Relaxed surfaces of Ba6CaSr3Ge4N12 (P1)

Miller indices refer to the conventional cell with roughly a = 6.3 Å, b = 6.3 Å, c = 13.7 Å, alpha = 98.5°, beta = 98.5°, gamma = 67.3°. A slab's termination, or an adsorbate's site, needn't be the most stable one. Unless it was free, the lattice is the bulk crystal's, which may come from another functional.

A (010) slab (12 Ba, 2 Ca, 8 Ge, 24 N and 6 Sr atoms), relaxed in r2SCAN with the first 19 atoms held:
52
Lattice="6.2372 0 0 1.985 13.6366 0 0 0 26.3371" pbc="T T F"
Ge 1.677 8.239 10.877
Ba 2.82 0.365 11.519
N 1.743 6.427 11.563
Sr 6.976 11.192 11.64
N 2.672 9.42 11.919
Ba 4.841 7.425 12.238
Ge 5.896 1.646 12.343
N 2.15 13.414 12.464
Ba 3.332 4 12.602
N 1.075 2.8 12.663
N 5.737 12.201 13.674
N 4.708 1.54 13.901
Ba 3.496 10.926 13.865
Ge 7.189 13.314 14.019
Ba 2.051 7.449 14.303
N 4.103 5.433 14.688
Ba 2.038 0.966 14.836
Sr 6.102 3.767 14.771
N 5.039 8.426 14.988
Ba 7.317 10.184 8.076
N 2.999 11.677 8.37
Ba 6.076 6.636 8.569
Ge 4.467 12.711 8.616
N 2.354 0.844 8.78
Ba 5.793 0.383 8.975
Sr 3.365 3.105 8.974
N 1.595 4.775 9.054
N 2.567 7.808 9.22
N 5.89 11.94 9.445
Sr 4.108 9.858 9.834
Ge 2.711 6 9.885
N 4.434 5.375 10.189
N 6.242 8.874 10.445
N 4.936 2.165 10.843
Ca 6.408 4.165 10.807
N 1.932 12.801 15.517
Sr 6.611 10.689 15.625
Ge 5.14 6.637 15.658
N 6.849 6.04 16.071
N 2.412 9.521 16.375
Ca 2.695 5.04 16.615
Ge 4.103 8.856 16.701
N 0.958 3.009 16.913
N 4.212 7.02 17.311
Ba 5.311 0.953 17.362
Sr 3.474 11.822 17.49
N 2.522 0.461 17.573
N 5.197 10.073 17.559
Ge 2.375 2.235 17.731
N 3.81 3.311 17.944
Ba 7.035 8.232 17.976
Ba 5.73 4.754 18.356

A (01-1) slab (12 Ba, 2 Ca, 8 Ge, 24 N and 6 Sr atoms), relaxed in r2SCAN with the first 22 atoms held:
52
Lattice="6.2372 0 0 -0.4373 14.2199 0 0 0 27.0267" pbc="T T F"
Ba 0.91 3.323 11.549
Sr 1.706 9.914 11.481
N 5.558 5.963 11.585
N 3.814 8.659 11.606
N 2.285 0.548 11.737
Ge 5.492 7.897 11.694
N 3.285 11.943 12.259
Ba 5.416 13.863 12.359
Ba 2.418 6.601 12.608
N 0.25 8.554 13.126
Sr 3.68 2.229 13.437
Sr 4.554 10.286 13.59
N 1.681 3.785 14.037
Ba 5.866 5.784 14.504
Ba 2.383 12.903 14.62
N 4.98 0.601 14.724
N -0.272 11.982 15.246
Ge 2.709 4.466 15.436
Ca 0.233 2.515 15.544
N 4.421 3.751 15.516
N 2.616 6.398 15.527
Ba 1.074 9.14 15.516
Sr 1.404 4.152 8.008
N 5.577 5.366 8.608
Ba 3.783 7.445 9.019
Ba 0.578 0.339 9.175
N 2.429 2.341 9.248
N 3.59 13.693 9.811
N 2.11 5.575 9.919
Ge 0.355 6.246 9.896
Ba 4.77 11.176 9.928
Ca 4.125 4.194 10.017
N 0.167 8.136 10.018
Ge 3.487 1.245 10.319
N 0.726 12.198 10.507
N 4.929 2.152 11.062
Ge 2.309 13.01 11.114
N 3.279 10.424 15.904
Ge 5.485 13.746 15.874
N 1.244 0.38 16.458
Ge 4.755 11.282 16.666
Sr 4.067 8.224 16.987
Ba 3.414 1.399 17.087
N 1.809 4.213 17.11
Ge 1.622 6.11 17.248
N -0.111 6.807 17.204
N 4.221 13.051 17.174
N 5.833 10.177 17.735
Ba 1.421 12.206 17.794
Ba 4.482 4.941 18.101
N 2.607 6.991 18.553
Sr 0.58 8.313 19.047

A (10-1) slab (12 Ba, 2 Ca, 8 Ge, 24 N and 6 Sr atoms), relaxed in r2SCAN with the first 21 atoms held:
52
Lattice="6.2942 0 0 0.2463 14.2821 0 0 0 26.8299" pbc="T T F"
Sr 3.397 12.339 11.438
N 0.744 1.997 11.53
Ba 2.293 4.746 11.471
Ge 0.628 0.065 11.644
N 5.485 13.612 11.582
N 3.662 7.57 11.693
N 5.086 10.396 12.188
Ba 0.961 8.513 12.34
Ba 3.761 1.368 12.551
N 1.831 13.65 13.072
Sr 5.065 5.884 13.363
Ca 6.245 12.055 13.467
N 3.11 4.183 13.858
Ba 0.958 2.223 14.391
Ba 4.185 9.461 14.545
N 6.337 7.537 14.661
N 1.448 10.392 15.086
Ge 4.099 3.535 15.297
N 3.989 1.611 15.418
N 5.791 4.269 15.383
Ba 2.765 13.16 15.402
Sr 2.8 3.849 7.973
N 0.764 2.549 8.498
Ba 5.216 0.514 8.957
N 3.796 5.724 9.239
Ba 1.916 7.736 9.162
Ge 1.753 1.689 9.816
N 3.495 2.364 9.846
N 5.396 8.626 9.75
Ba 0.287 11.14 9.881
Sr 5.568 3.801 10.026
N 1.777 14.082 9.968
Ge 4.872 6.856 10.28
N 2.515 10.098 10.437
N 6.361 6.016 11.043
Ge 4.115 9.312 11.046
Sr 1.677 5.52 15.564
N 5.079 11.927 15.675
Ge 1.019 8.636 15.769
N 2.607 7.852 16.415
Ge 0.237 11.094 16.495
Sr 5.72 14.088 16.861
N 3.196 3.787 16.984
Ba 4.853 6.851 16.996
N 1.215 1.241 17.077
Ge 2.961 1.901 17.111
N 6.041 9.336 17.073
N 1.289 12.201 17.598
Ba 3.097 10.183 17.74
Ba 5.776 3.058 17.996
N 3.9 0.959 18.406
Ca 2.196 14.035 18.714

A (100) slab (12 Ba, 2 Ca, 8 Ge, 24 N and 6 Sr atoms), relaxed in r2SCAN with the first 19 atoms held:
52
Lattice="6.2942 0 0 -2.1541 13.6109 0 0 0 26.4428" pbc="T T F"
N 3.937 4.749 10.953
N 0.744 0.403 11.594
Ba 1.785 6.559 11.62
Ca 3.844 9.367 11.673
N -0.57 10.986 11.952
Ba 1.607 13.028 12.278
Ge 4.872 5.314 12.44
N -0.952 7.194 12.489
Ba 2.293 2.944 12.645
N 0.037 4.217 12.81
N 2.722 8.427 13.632
Ba 0.365 9.603 13.889
N 3.662 5.442 13.98
Ge 4.157 7.312 14.047
Ba -1.196 13.072 14.306
N 3.11 1.47 14.604
Sr 5.065 3.227 14.834
Ba 0.961 6.045 14.952
N 1.835 12.099 15.001
Ba 4.281 10.27 8.173
N -0.022 8.8 8.397
Ba 5.101 0.179 8.592
Ge 1.442 7.771 8.702
N 1.32 6.003 8.886
N 0.608 2.021 9.006
Sr 2.35 3.749 9.014
Ba 4.785 6.517 9.134
N -0.649 12.594 9.272
N 2.837 8.552 9.596
Ge 1.695 0.806 9.876
Sr 0.971 10.579 9.932
N 3.404 1.438 10.186
N 3.084 11.581 10.557
Sr 5.455 2.647 10.915
Ge -1.535 12.215 10.952
Ge 4.114 0.286 15.643
N -1.172 7.827 15.56
Sr 3.48 9.878 15.635
N 5.796 0.92 16.059
N -0.804 11.045 16.426
Sr 1.637 1.934 16.676
Ge 0.895 11.688 16.714
N -0.16 4.026 17.039
N 1.085 13.514 17.33
Ca 0.347 8.793 17.36
Ba 4.241 6.11 17.465
N 1.969 10.427 17.534
N 1.306 6.627 17.638
Ge 1.253 4.849 17.846
Ba 3.769 12.274 18.017
N 2.743 3.837 18.066
Ba 4.662 2.292 18.388
